Relaxed crystal structures

Mn2Co21B6 (Fm-3m), relaxed in r2SCAN:
{"group": "Fm-3m", "cell": {"a": 10.414}, "sites": [["Mn", "8c", 0.25, 0.25, 0.25], ["Co", "4a", 0, 0, 0], ["Co", "32f", 0.3832, 0.3832, 0.3832], ["Co", "48h", 0, 0.1716, 0.1716], ["B", "24e", 0.2727, 0, 0]]}

Mn3Co3Ga2 (Pmmm), relaxed in r2SCAN:
{"group": "Pmmm", "cell": {"a": 3.832, "b": 3.508, "c": 7.598}, "sites": [["Mn", "1a", 0, 0, 0], ["Mn", "2s", 0.5, 0, 0.2618], ["Co", "1c", 0, 0, 0.5], ["Co", "1f", 0.5, 0.5, 0], ["Co", "1h", 0.5, 0.5, 0.5], ["Ga", "2r", 0, 0.5, 0.2572]]}

Mn3Co3Ga2 (R3m), relaxed in r2SCAN:
{"group": "R3m", "cell": {"a": 4.092, "c": 20.098}, "sites": [["Ga", "3a", 0, 0, 0], ["Co", "3a", 0, 0, 0.1226], ["Mn", "3a", 0, 0, 0.249], ["Co", "3a", 0, 0, 0.369], ["Ga", "3a", 0, 0, 0.4889], ["Co", "3a", 0, 0, 0.6181], ["Mn", "3a", 0, 0, 0.7418], ["Mn", "3a", 0, 0, 0.8699]]}

MnCo5Zn4 (P4/mmm), relaxed in r2SCAN:
{"group": "P4/mmm", "cell": {"a": 2.805, "c": 15.266}, "sites": [["Mn", "1a", 0, 0, 0], ["Co", "1d", 0.5, 0.5, 0.5], ["Co", "2h", 0.5, 0.5, 0.0927], ["Co", "2h", 0.5, 0.5, 0.2937], ["Zn", "2g", 0, 0, 0.1887], ["Zn", "2g", 0, 0, 0.3966]]}
